Relaxed structures: CoAl(110) on TaN(10−10) (tungsten carbide structure)

The metal film is strained to fit the substrate, and the learned potential PET-MAD placed it. DFT then relaxed the substrate's upper half and the film's two nearest planes, with the rest of the film rigid.

The substrate's slab alone (36 N and 36 Ta atoms), relaxed in r2SCAN+rVV10:
72
Lattice="-5.8596 2.88 0 -2.9298 -11.5201 0 0 0 27.5241" pbc="T T F"
N -5.885 -8.658 5.5
N -2.955 -8.658 5.5
N -5.885 -5.778 5.5
N -2.955 -5.778 5.5
N -5.885 -2.898 5.5
N -2.955 -2.898 5.5
N -5.885 -0.018 5.5
N -2.955 -0.018 5.5
N -0.025 -0.018 5.5
Ta -4.418 -10.097 5.958
Ta -7.348 -7.217 5.958
Ta -4.418 -7.217 5.958
Ta -7.348 -4.337 5.958
Ta -4.418 -4.337 5.958
Ta -1.488 -4.337 5.958
Ta -4.418 -1.457 5.958
Ta -1.488 -1.457 5.958
Ta -4.418 1.423 5.958
Ta -5.859 -8.641 8.303
Ta -2.93 -8.641 8.303
Ta -5.859 -5.761 8.303
Ta -2.93 -5.761 8.303
Ta -5.859 -2.881 8.303
Ta -2.93 -2.881 8.303
Ta -5.859 -0.001 8.303
Ta -2.93 -0.001 8.303
Ta 0 -0.001 8.303
N -4.395 -10.08 9.175
N -7.324 -7.2 9.175
N -4.395 -7.2 9.175
N -7.324 -4.32 9.175
N -4.395 -4.32 9.175
N -1.465 -4.32 9.175
N -4.395 -1.44 9.175
N -1.465 -1.44 9.175
N -4.395 1.44 9.175
Ta -7.324 -8.64 10.866
Ta -4.395 -8.64 10.866
Ta -7.325 -5.76 10.866
Ta -4.395 -5.76 10.866
Ta -1.465 -5.76 10.866
Ta -4.395 -2.88 10.866
Ta -1.465 -2.88 10.866
Ta -4.395 0 10.866
Ta -1.465 0 10.866
N -2.93 -10.08 11.704
N -5.859 -7.2 11.704
N -2.929 -7.2 11.704
N -5.859 -4.32 11.704
N -2.929 -4.32 11.704
N -5.859 -1.44 11.704
N -2.929 -1.44 11.704
N -5.859 1.44 11.704
N -2.929 1.44 11.704
Ta -5.859 -8.641 13.458
Ta -2.929 -8.641 13.458
Ta -5.859 -5.761 13.458
Ta -2.929 -5.761 13.458
Ta -5.859 -2.881 13.458
Ta -2.929 -2.881 13.458
Ta -5.859 -0.001 13.458
Ta -2.929 -0.001 13.458
Ta 0 -0.001 13.458
N -4.395 -10.081 14.061
N -7.324 -7.201 14.061
N -4.395 -7.201 14.061
N -7.324 -4.321 14.061
N -4.395 -4.321 14.061
N -1.465 -4.321 14.061
N -4.395 -1.44 14.061
N -1.465 -1.44 14.061
N -4.395 1.44 14.061

The strained film alone (28 Al and 28 Co atoms), relaxed in r2SCAN+rVV10:
56
Lattice="-5.8596 2.88 0 -2.9298 -11.5201 0 0 0 27.5241" pbc="T T F"
Al -6.042 -8.174 16.193
Al -2.694 -6.117 16.193
Al -7.298 -5.705 16.193
Al -3.949 -3.648 16.193
Al -0.601 -1.591 16.193
Al -5.205 -1.18 16.193
Al -1.857 0.877 16.193
Co -3.74 -8.379 16.39
Co -8.344 -7.967 16.39
Co -4.995 -5.91 16.39
Co -1.647 -3.853 16.39
Co -6.251 -3.441 16.39
Co -2.903 -1.384 16.39
Co -4.158 1.084 16.39
Al -3.115 -9.613 18.299
Co -5.417 -9.408 18.332
Co -2.068 -7.351 18.332
Al -4.371 -7.145 18.299
Co -6.672 -6.94 18.332
Co -3.324 -4.882 18.332
Al -5.626 -4.676 18.299
Al -2.278 -2.619 18.299
Co -4.58 -2.414 18.332
Al -6.882 -2.208 18.299
Co -1.231 -0.357 18.332
Al -3.533 -0.151 18.299
Co -5.835 0.055 18.332
Al -4.789 2.318 18.299
Co -3.742 -8.379 20.306
Al -6.044 -8.173 20.306
Co -8.346 -7.968 20.306
Al -2.696 -6.116 20.306
Co -4.998 -5.911 20.306
Al -7.3 -5.705 20.306
Co -1.65 -3.853 20.306
Al -3.952 -3.648 20.306
Co -6.254 -3.442 20.306
Al -0.603 -1.591 20.306
Co -2.905 -1.385 20.306
Al -5.207 -1.179 20.306
Al -1.859 0.878 20.306
Co -4.161 1.084 20.306
Al -3.114 -9.613 22.298
Co -5.416 -9.408 22.298
Co -2.068 -7.351 22.298
Al -4.37 -7.145 22.298
Co -6.672 -6.939 22.298
Co -3.324 -4.882 22.298
Al -5.626 -4.676 22.298
Al -2.277 -2.619 22.298
Co -4.579 -2.413 22.298
Al -6.881 -2.208 22.298
Co -1.231 -0.356 22.298
Al -3.533 -0.15 22.298
Co -5.835 0.055 22.298
Al -4.789 2.318 22.298
